Relaxed point defects in Nb5Ge (Cmmm)

Each is one defect in a periodic cell, named by the atoms that it adds and removes. Nearby atoms may have rearranged, and its site needn't be the most stable one. Unless it was free, the lattice is the bulk crystal's, which may come from another functional.

One interstitial Be atom (BeGe2Nb10), relaxed in r2SCAN with the lattice free:
13
Lattice="1.1562 -7.2878 0.0002 -7.4406 -8.6511 0.0007 -11.7392 -9.3328 -3.4804" pbc="T T T"
Nb -15.579 -22.356 -3.477
Nb -18.156 -20.618 -3.477
Nb -13.666 -19.906 -3.477
Nb -18.382 -17.895 -3.477
Be -11.901 -17.77 -3.477
Nb -14.297 -17.247 -3.477
Nb -12.439 -14.38 -3.477
Nb -8.529 -11.249 -1.898
Ge -12.113 -16.439 -1.724
Nb -10.258 -14.237 -1.737
Ge -8.971 -8.47 -1.75
Nb -7.115 -6.267 -1.737
Nb -11.671 -19.219 -1.575
